Relaxed structures: Cmcm TiSi2(021) on R-3c LaAlO3(11-20)

3 cells of TiSi2(021) on 2 of LaAlO3(11-20), with [3-12] along [1-102]; the film is strained by +1.1% and −1.0% in the plane and −0.1% along its normal. The learned potential PET-MAD placed the film on the substrate, for up to three pairs of terminations. DFT then relaxed up to 6 Å on each side of the interface, with the rest of the substrate held and the rest of the film rigid, and the same atoms of each slab alone.

The interface (28 Al, 28 La, 84 O, 48 Si and 24 Ti atoms), relaxed in r2SCAN+rVV10:
212
Lattice="5.3191 7.5582 0 -5.3598 7.5582 0 0 0 44.8" pbc="T T F"
O 1.663 3.761 6.762
O -1.699 7.576 6.766
O 3.64 7.576 6.766
O 1.642 11.319 6.762
La -2.687 5.672 7.689
O -0.013 5.671 7.67
La 2.653 5.672 7.689
La -2.697 9.449 7.731
La 2.642 9.449 7.731
O -0.034 13.23 7.67
O -0.005 1.888 7.794
O -0.025 9.446 7.794
Al 0.2 3.797 7.856
Al -0.233 7.542 7.857
Al 5.107 7.542 7.857
Al 0.18 11.356 7.856
O -1.448 3.825 8.866
O -3.925 7.513 8.875
O 1.415 7.513 8.875
O -1.469 11.383 8.866
O 1.177 3.83 9.365
O -1.211 7.504 9.366
O 4.129 7.504 9.366
O 1.157 11.388 9.365
O -2.693 9.448 10.35
O 2.646 9.448 10.35
La -0.005 1.89 10.457
O -2.686 5.668 10.544
La -0.015 5.671 10.477
O 2.654 5.668 10.544
Al -2.693 7.565 10.453
Al 2.647 7.565 10.453
La -0.025 9.449 10.457
Al -2.698 11.329 10.452
Al 2.641 11.329 10.452
La -0.035 13.229 10.477
O -1.229 3.7 11.667
O -4.14 7.638 11.669
O 1.199 7.638 11.669
O -1.25 11.258 11.667
O 1.455 3.691 11.935
O -1.487 7.644 11.935
O 3.853 7.644 11.935
O 1.435 11.249 11.935
O -0.015 5.669 12.98
O -0.036 13.227 12.98
Al 0 0 13.13
Al -0.01 3.779 13.13
La -2.685 5.669 13.13
La 2.654 5.669 13.13
Al -0.02 7.558 13.13
La -2.695 9.448 13.13
La 2.644 9.448 13.13
Al -0.03 11.337 13.13
O -0.005 1.89 13.281
O -0.025 9.448 13.281
O -1.42 3.885 14.393
O -3.95 7.452 14.393
O 1.39 7.452 14.393
O -1.441 11.444 14.393
O 1.249 3.885 14.543
O -1.28 7.452 14.543
O 4.06 7.452 14.543
O 1.229 11.444 14.543
O -2.695 9.448 15.655
O 2.644 9.448 15.655
La -0.005 1.89 15.805
Al -2.68 3.779 15.805
Al 2.659 3.779 15.805
La -0.015 5.669 15.805
Al -2.69 7.558 15.805
Al 2.649 7.558 15.805
La -0.025 9.448 15.805
La -0.036 13.227 15.805
O -2.685 5.669 15.956
O 2.654 5.669 15.956
O -1.27 3.673 17.067
O -4.1 7.665 17.067
O 1.239 7.665 17.067
O -1.29 11.231 17.067
O 1.4 3.673 17.218
O -1.431 7.665 17.218
O 3.909 7.665 17.218
O 1.38 11.231 17.218
O -0.015 5.669 18.33
O -0.036 13.227 18.33
Al 0 0 18.48
Al -0.01 3.779 18.48
La -2.685 5.669 18.48
La 2.654 5.669 18.48
Al -0.02 7.558 18.48
La -2.695 9.448 18.48
La 2.644 9.448 18.48
Al -0.03 11.337 18.48
O -0.005 1.89 18.631
O -0.025 9.448 18.631
O -1.441 3.861 19.731
O -3.897 7.46 19.674
O 1.437 7.47 19.691
O -1.47 11.429 19.706
O 1.222 3.857 19.945
O -1.239 7.47 19.941
O 4.093 7.491 19.944
O 1.202 11.425 19.944
O -2.686 9.437 21.034
La -0.004 1.904 21.129
O 2.621 9.471 21.076
La -0.027 13.203 21.138
Al -2.678 3.802 21.177
La -0.026 5.688 21.157
Al -2.697 7.545 21.155
Al 2.625 7.573 21.158
La -0.036 9.444 21.182
Al -2.68 11.316 21.161
O -2.673 5.667 21.272
O 2.657 5.663 21.252
O -4.185 7.613 22.24
O 1.142 7.608 22.296
O -1.236 11.262 22.345
O -1.26 3.727 22.405
O 1.483 3.67 22.712
O -1.51 7.587 22.706
O 3.805 7.668 22.679
O 1.448 11.345 22.753
Al -5.307 7.573 23.629
Al -0.041 3.742 23.745
O 0.046 5.633 23.684
La 2.672 5.649 23.736
O -0.141 13.257 23.659
O -0.016 1.873 23.832
Al 0.072 7.56 23.838
O 0.005 9.465 23.839
Al -0.123 11.355 23.849
La -2.606 5.656 23.945
La 2.651 9.54 23.915
La -2.63 9.393 23.994
O -3.954 7.44 24.806
O 1.731 7.527 24.775
O -1.662 11.415 24.942
O -1.23 3.801 25.158
Si -1.09 7.505 26.301
Si 2.451 7.585 26.377
Si 2.754 3.989 26.485
Si -4.366 7.585 26.453
Si 0.911 11.799 26.636
Si -0.993 4.334 26.78
Ti -0.926 1.542 27.429
Ti 0.801 9.187 27.519
Ti -2.755 9.184 27.591
Ti 0.846 5.973 27.717
Ti -0.981 13.638 27.694
Ti -2.751 6.01 27.836
Si 0.825 3.389 28.189
Si -0.936 11.041 28.154
Si 2.591 10.962 28.197
Si -0.949 7.804 28.672
Si 2.609 7.848 28.747
Si -4.539 7.841 28.799
Si -0.933 5.621 29.546
Si 2.612 5.599 29.505
Si 0.777 13.167 29.536
Si -0.927 2.537 29.881
Si -2.742 10.141 29.911
Si 0.81 10.114 29.897
Ti 0.826 7.539 30.55
Ti -2.73 7.548 30.572
Ti 4.368 7.525 30.592
Ti -2.73 4.296 30.824
Ti 0.825 4.301 30.848
Ti -0.973 11.867 30.838
Si -0.964 9.306 31.447
Si 0.841 1.742 31.462
Si 2.591 9.296 31.451
Si -0.956 6.2 31.86
Si 2.604 6.2 31.86
Si 0.804 13.758 31.86
Si -0.948 3.981 32.694
Si 2.612 3.981 32.694
Si 0.812 11.54 32.694
Si -2.741 8.456 33.062
Si 0.818 8.456 33.062
Si 4.378 8.456 33.062
Ti -2.735 5.91 33.676
Ti 0.825 5.91 33.676
Ti -0.975 13.468 33.676
Ti 0.834 2.648 33.946
Ti -0.966 10.206 33.946
Ti 2.593 10.206 33.946
Si -4.517 7.665 34.614
Si -0.957 7.665 34.614
Si 2.602 7.665 34.614
Si -0.954 4.639 35.017
Si 2.606 4.639 35.017
Si 0.806 12.197 35.017
Si -0.945 2.405 35.803
Si -2.745 9.963 35.803
Si 0.815 9.963 35.803
Si -2.737 6.799 36.241
Si 0.822 6.799 36.241
Si 4.382 6.799 36.241
Ti -2.73 4.224 36.828
Ti 0.829 4.224 36.828
Ti -0.971 11.782 36.828
Ti -4.522 8.594 37.07
Ti -0.963 8.594 37.07
Ti 2.597 8.594 37.07
Si -0.958 6.075 37.742
Si 2.601 6.075 37.742
Si 0.801 13.633 37.742
Si -0.946 2.627 38.112
Si -2.746 10.185 38.112
Si 0.814 10.185 38.112

The strained slab of Cmcm TiSi2(021) alone (48 Si and 24 Ti atoms), relaxed in r2SCAN+rVV10:
72
Lattice="5.3191 7.5582 0 -5.3598 7.5582 0 0 0 25.6" pbc="T T F"
Si -4.477 7.561 6.949
Si -0.918 7.561 6.949
Si 2.642 7.561 6.949
Si -0.904 4.166 7.243
Si 2.655 4.166 7.243
Si 0.855 11.724 7.243
Ti -0.9 1.64 7.976
Ti -2.7 9.199 7.976
Ti 0.859 9.199 7.976
Ti -2.693 6.038 8.252
Ti 0.866 6.038 8.252
Ti -0.934 13.596 8.252
Si 0.876 3.45 8.763
Si -0.924 11.008 8.763
Si 2.635 11.008 8.763
Si -4.477 7.818 9.253
Si -0.918 7.818 9.253
Si 2.642 7.818 9.253
Si -0.911 5.59 10.043
Si 2.648 5.589 10.043
Si 0.848 13.148 10.043
Si -0.903 2.575 10.422
Si -2.703 10.133 10.422
Si 0.856 10.134 10.422
Ti -2.697 7.568 11.094
Ti 0.862 7.568 11.094
Ti 4.422 7.568 11.094
Ti -2.688 4.324 11.386
Ti 0.871 4.324 11.386
Ti -0.929 11.882 11.386
Si 0.878 1.765 11.984
Si -0.922 9.323 11.984
Si 2.638 9.323 11.984
Si -0.914 6.23 12.387
Si 2.645 6.23 12.387
Si 0.845 13.788 12.387
Si -0.907 4.011 13.221
Si 2.653 4.011 13.221
Si 0.853 11.569 13.221
Si -2.7 8.486 13.59
Si 0.86 8.486 13.59
Si 4.419 8.486 13.59
Ti -2.694 5.939 14.204
Ti 0.866 5.939 14.204
Ti -0.934 13.498 14.204
Ti 0.875 2.677 14.473
Ti -0.925 10.236 14.473
Ti 2.635 10.236 14.473
Si -4.476 7.694 15.142
Si -0.916 7.694 15.142
Si 2.643 7.694 15.142
Si -0.912 4.669 15.544
Si 2.647 4.669 15.544
Si 0.847 12.227 15.544
Si -0.904 2.435 16.331
Si -2.704 9.993 16.331
Si 0.856 9.993 16.331
Si -2.696 6.829 16.768
Si 0.863 6.829 16.768
Si 4.423 6.829 16.768
Ti -2.689 4.254 17.356
Ti 0.87 4.254 17.356
Ti -0.93 11.812 17.356
Ti -4.481 8.624 17.598
Ti -0.921 8.624 17.598
Ti 2.638 8.624 17.598
Si -0.917 6.104 18.27
Si 2.642 6.104 18.27
Si 0.842 13.663 18.27
Si -0.905 2.657 18.64
Si -2.705 10.215 18.64
Si 0.855 10.215 18.64

The interface (28 Al, 28 La, 84 O, 48 Si and 24 Ti atoms), relaxed in r2SCAN+rVV10:
212
Lattice="5.3191 7.5582 0 -5.3598 7.5582 0 0 0 44.8" pbc="T T F"
O -1.704 3.759 6.753
O -3.671 7.579 6.751
O 1.669 7.579 6.751
O -1.724 11.317 6.753
O -0.015 5.668 7.647
O -0.036 13.226 7.647
La -2.686 5.67 7.692
La 2.654 5.67 7.692
La -2.694 9.451 7.737
La 2.645 9.451 7.737
O -0.003 1.89 7.779
Al -0.229 3.799 7.841
Al -5.141 7.539 7.841
Al 0.199 7.539 7.841
O -0.024 9.448 7.779
Al -0.25 11.357 7.841
O 1.404 3.832 8.906
O -1.435 7.505 8.901
O 3.905 7.505 8.901
O 1.383 11.39 8.906
O -1.219 3.844 9.33
O -4.151 7.489 9.329
O 1.188 7.489 9.329
O -1.239 11.403 9.33
O -2.695 9.447 10.338
O 2.645 9.447 10.338
La -0.006 1.892 10.46
Al -2.665 3.772 10.456
La -0.016 5.67 10.475
Al -2.705 7.566 10.455
Al 2.634 7.566 10.455
La -0.026 9.45 10.46
Al -2.685 11.33 10.456
La -0.036 13.229 10.475
O -2.683 5.67 10.561
O 2.656 5.67 10.561
O -1.315 7.64 11.749
O 4.024 7.64 11.749
O 1.286 3.697 11.751
O 1.266 11.255 11.751
O -1.396 3.671 11.858
O -3.972 7.663 11.859
O 1.367 7.663 11.859
O -1.417 11.23 11.858
O -0.015 5.669 12.983
O -0.036 13.227 12.983
Al 0 0 13.134
Al -0.01 3.779 13.134
La -2.685 5.669 13.134
La 2.654 5.669 13.134
Al -0.02 7.558 13.134
La -2.695 9.448 13.134
La 2.644 9.448 13.134
Al -0.03 11.337 13.134
O -0.005 1.89 13.284
O -0.025 9.448 13.284
O -1.42 3.885 14.396
O -3.95 7.452 14.396
O 1.39 7.452 14.396
O -1.441 11.444 14.396
O 1.249 3.885 14.546
O -1.28 7.452 14.546
O 4.06 7.452 14.546
O 1.229 11.444 14.546
O -2.695 9.448 15.658
O 2.644 9.448 15.658
La -0.005 1.89 15.808
Al -2.68 3.779 15.808
Al 2.659 3.779 15.808
La -0.015 5.669 15.808
Al -2.69 7.558 15.808
Al 2.649 7.558 15.808
La -0.025 9.448 15.808
La -0.036 13.227 15.808
O -2.685 5.669 15.959
O 2.654 5.669 15.959
O -1.27 3.673 17.07
O -4.1 7.665 17.07
O 1.239 7.665 17.07
O -1.29 11.231 17.07
O 1.4 3.673 17.221
O -1.431 7.665 17.221
O 3.909 7.665 17.221
O 1.38 11.231 17.221
O -0.015 5.669 18.333
O -0.036 13.227 18.333
Al 0 0 18.483
Al -0.01 3.779 18.483
La -2.685 5.669 18.483
La 2.654 5.669 18.483
Al -0.02 7.558 18.483
La -2.695 9.448 18.483
La 2.644 9.448 18.483
Al -0.03 11.337 18.483
O -0.005 1.89 18.634
O -0.025 9.448 18.634
O 1.326 3.877 19.827
O 3.951 7.439 19.77
O -1.384 7.45 19.784
O 1.314 11.445 19.801
O -1.332 3.859 19.855
O -4.046 7.488 19.859
O 1.286 7.462 19.854
O -1.354 11.436 19.855
O 2.635 9.435 21.016
La -0.012 1.901 21.137
O -2.672 9.472 21.061
La -0.052 13.203 21.138
Al 2.639 3.801 21.18
La -0.008 5.695 21.155
Al 2.67 7.545 21.157
Al -2.65 7.573 21.16
La -0.015 9.444 21.196
Al 2.602 11.315 21.163
O -2.688 5.662 21.265
O 2.639 5.667 21.292
O -1.215 7.625 22.346
O 4.104 7.627 22.298
O 1.211 11.239 22.397
O 1.278 3.714 22.457
O -3.878 7.672 22.641
O -1.465 3.66 22.668
O 1.431 7.597 22.665
O -1.47 11.336 22.707
Al 5.262 7.573 23.644
La -2.698 5.645 23.729
O -0.08 5.63 23.685
O 0.076 13.256 23.662
Al 0.029 3.737 23.756
O 0.009 1.87 23.853
La 2.576 5.658 23.935
Al -0.12 7.56 23.855
La -2.693 9.54 23.914
O -0.06 9.466 23.868
Al 0.073 11.353 23.865
La 2.577 9.385 23.999
O 3.92 7.428 24.833
O -1.791 7.52 24.796
O 1.618 11.419 24.962
O 1.211 3.81 25.175
Si 1.053 7.509 26.303
Si -2.504 7.584 26.392
Si -2.764 3.995 26.498
Si 4.328 7.588 26.472
Si -0.969 11.809 26.642
Si 0.973 4.345 26.791
Ti 0.92 1.547 27.442
Ti -0.849 9.188 27.527
Ti 2.707 9.186 27.6
Ti -0.881 5.976 27.727
Ti 0.905 13.642 27.711
Ti 2.718 6.015 27.851
Si -0.839 3.394 28.199
Si -2.647 10.968 28.204
Si 0.88 11.044 28.162
Si 0.905 7.806 28.68
Si 4.496 7.847 28.814
Si -2.65 7.853 28.76
Si -2.643 5.603 29.518
Si -0.849 13.171 29.55
Si 0.901 5.626 29.558
Si 0.914 2.541 29.893
Si -0.864 10.117 29.906
Si 2.686 10.143 29.922
Ti -4.409 7.529 30.605
Ti -0.867 7.542 30.562
Ti 2.687 7.551 30.585
Ti 2.706 4.299 30.835
Ti -0.85 4.304 30.86
Ti 0.908 11.87 30.851
Si -0.852 1.745 31.473
Si -2.641 9.299 31.462
Si 0.913 9.309 31.458
Si -2.64 6.203 31.872
Si 0.919 6.203 31.872
Si -0.881 13.761 31.872
Si -2.633 3.984 32.706
Si 0.927 3.984 32.706
Si -0.873 11.543 32.706
Si -4.426 8.459 33.075
Si -0.866 8.459 33.075
Si 2.693 8.459 33.075
Ti -0.86 5.913 33.689
Ti 2.7 5.913 33.689
Ti 0.9 13.471 33.689
Ti -0.851 2.651 33.958
Ti -2.651 10.209 33.958
Ti 0.909 10.209 33.958
Si -2.642 7.668 34.626
Si 0.918 7.668 34.626
Si 4.477 7.668 34.626
Si -2.638 4.642 35.029
Si 0.921 4.642 35.029
Si -0.879 12.2 35.029
Si 0.93 2.408 35.816
Si -0.87 9.967 35.816
Si 2.69 9.967 35.816
Si -4.422 6.802 36.253
Si -0.862 6.802 36.253
Si 2.697 6.802 36.253
Ti -0.855 4.227 36.84
Ti 2.704 4.227 36.84
Ti 0.904 11.785 36.84
Ti -2.647 8.598 37.082
Ti 0.912 8.598 37.082
Ti 4.472 8.598 37.082
Si -2.643 6.078 37.755
Si 0.917 6.078 37.755
Si -0.883 13.636 37.755
Si 0.929 2.63 38.124
Si -0.871 10.188 38.124
Si 2.689 10.188 38.124
